Relaxed surfaces of Li3NbS4 (I41/amd)

Miller indices refer to the conventional cell with roughly a = 14.5 Å, c = 10.3 Å. A slab's termination, or an adsorbate's site, needn't be the most stable one. Unless it was free, the lattice is the bulk crystal's, which may come from another functional.

A (110) slab (24 Li, 8 Nb and 32 S atoms), relaxed in r2SCAN+rVV10:
64
Lattice="10.2722 0 0 5.1361 10.2544 0 0 0 22.6763" pbc="T T F"
S 6.196 3.995 7.32
S 11.757 4.012 7.298
S 3.652 6.242 7.298
S 9.212 6.259 7.32
S 3.788 1.497 7.355
S 11.62 8.757 7.355
S 8.984 1.277 7.477
S 6.425 8.978 7.477
Li 1.322 1.398 7.632
Li 6.322 1.452 7.585
Li 9.115 3.817 7.601
Li 6.293 6.438 7.601
Li 9.086 8.803 7.585
Li 14.087 8.856 7.632
Nb 3.93 3.774 7.838
Nb 11.478 6.481 7.838
Nb 8.844 1.396 9.767
Nb 6.565 8.859 9.767
Li 3.789 1.297 9.949
Li 6.482 3.814 9.864
Li 8.926 6.441 9.864
Li 11.619 8.957 9.949
Li 11.562 3.799 9.964
Li 3.846 6.455 9.964
S 1.155 1.165 10.127
S 6.547 1.217 10.079
S 9.02 3.703 10.082
S 3.884 3.85 10.101
S 11.524 6.405 10.101
S 6.389 6.551 10.082
S 8.861 9.037 10.079
S 14.253 9.089 10.127
S 9.117 1.165 12.549
S 6.291 9.089 12.549
S 3.725 1.217 12.597
S 11.525 3.703 12.594
S 6.388 3.85 12.576
S 9.02 6.405 12.576
S 3.884 6.551 12.594
S 11.683 9.037 12.597
Li 6.483 1.297 12.727
Li 8.982 3.799 12.712
Li 6.426 6.455 12.712
Li 8.925 8.957 12.727
Li 3.79 3.814 12.812
Li 11.619 6.441 12.812
Nb 1.429 1.396 12.91
Nb 13.98 8.859 12.91
Nb 6.342 3.774 14.838
Nb 9.066 6.481 14.838
Li 8.951 1.398 15.045
Li 6.458 8.856 15.045
Li 3.95 1.452 15.091
Li 11.429 3.817 15.075
Li 3.979 6.438 15.075
Li 11.458 8.803 15.091
S 1.289 1.277 15.2
S 14.12 8.978 15.2
S 6.484 1.497 15.322
S 8.924 8.757 15.322
S 4.076 3.995 15.356
S 8.788 4.012 15.378
S 6.621 6.242 15.378
S 11.333 6.259 15.356

A (100) slab (48 Li, 16 Nb and 64 S atoms), relaxed in r2SCAN+rVV10:
128
Lattice="10.2722 0 0 0 14.502 0 0 0 32.8303" pbc="T T F"
S 6.501 10.721 7.528
S 1.203 11.032 7.528
Li 3.852 10.876 7.81
Li 8.988 10.876 7.787
S 8.778 8.83 9.192
S 4.066 8.882 9.225
Li 1.16 9.16 9.217
Li 6.544 12.593 9.217
S 3.638 12.871 9.225
S 9.198 12.923 9.192
Nb 6.333 9.397 9.422
Nb 1.371 12.356 9.422
S 1.082 0.002 10.753
S 6.653 0.011 10.764
S 1.051 7.24 10.764
S 6.622 7.249 10.753
Li 8.988 10.876 10.93
Li 3.852 10.876 10.971
Li 3.998 7.363 11.121
S 1.309 10.84 11.105
S 6.395 10.913 11.105
Li 3.706 14.39 11.121
Nb 9.07 7.465 11.306
Nb 8.906 14.288 11.306
S 9.065 1.731 12.556
S 8.912 5.52 12.556
Li 6.522 1.571 12.744
Li 1.182 5.68 12.744
Li 1.263 1.544 12.798
S 3.861 1.744 12.765
S 3.843 5.507 12.765
Li 6.441 5.707 12.798
Li 1.363 8.895 12.788
Li 6.442 8.984 12.816
Li 1.262 12.768 12.816
Li 6.341 12.857 12.788
S 9.038 9.11 12.867
S 8.938 12.643 12.867
S 3.894 9.034 12.957
S 3.81 12.719 12.957
Nb 4.002 0.08 14.344
Nb 3.703 7.171 14.344
Li 9.046 0.028 14.534
S 1.29 3.539 14.492
Li 8.988 3.625 14.468
S 6.414 3.712 14.492
Li 8.93 7.223 14.534
Li 3.852 3.625 14.586
S 1.399 7.259 14.681
Li 3.852 10.876 14.742
S 6.305 14.494 14.681
S 6.29 7.279 14.755
S 6.403 10.778 14.752
S 1.301 10.975 14.752
S 1.414 14.474 14.755
Li 8.988 10.876 14.867
S 3.734 1.688 16.34
S 9.113 1.74 16.32
Nb 1.135 2.08 16.279
Nb 6.569 5.171 16.279
S 8.864 5.511 16.32
S 3.97 5.563 16.34
Li 6.356 1.883 16.362
Li 1.348 5.368 16.362
S 3.97 8.939 16.49
S 8.864 8.991 16.51
Li 1.348 9.134 16.468
Li 6.356 12.619 16.468
S 3.734 12.814 16.49
S 9.113 12.762 16.51
Nb 6.569 9.331 16.551
Nb 1.135 12.422 16.551
Li 8.988 3.625 17.963
S 1.414 0.028 18.075
S 6.305 0.008 18.149
S 1.301 3.527 18.079
Li 3.852 3.625 18.089
S 6.403 3.724 18.079
S 1.399 7.243 18.149
S 6.29 7.223 18.075
Li 3.852 10.876 18.244
Li 8.93 7.279 18.296
S 6.414 10.79 18.339
S 1.29 10.963 18.339
Li 9.046 14.474 18.296
Li 8.988 10.876 18.362
Nb 3.703 7.331 18.486
Nb 4.002 14.422 18.486
S 3.81 1.783 19.874
S 3.894 5.468 19.874
Li 6.341 1.644 20.042
Li 1.262 1.733 20.014
S 8.938 1.859 19.963
S 9.038 5.392 19.963
Li 6.442 5.517 20.014
Li 1.363 5.607 20.042
Li 6.441 8.795 20.032
Li 1.263 12.958 20.032
Li 1.182 8.822 20.087
S 3.843 8.995 20.066
S 3.861 12.758 20.066
Li 6.522 12.931 20.087
S 8.912 8.982 20.274
S 9.065 12.771 20.274
Nb 8.906 0.214 21.524
Nb 9.07 7.037 21.524
Li 3.706 0.112 21.71
S 6.395 3.589 21.725
S 1.309 3.662 21.725
Li 3.998 7.139 21.71
Li 3.852 3.625 21.859
Li 8.988 3.625 21.9
S 1.051 7.262 22.066
S 6.622 7.253 22.077
S 1.082 14.5 22.077
S 6.653 14.491 22.066
Nb 1.371 2.146 23.408
Nb 6.333 5.105 23.408
S 3.638 1.631 23.605
S 9.198 1.579 23.638
Li 6.544 1.909 23.613
Li 1.16 5.342 23.613
S 4.066 5.62 23.605
S 8.778 5.672 23.638
Li 3.852 3.625 25.02
Li 8.988 3.625 25.044
S 1.203 3.47 25.302
S 6.501 3.781 25.302
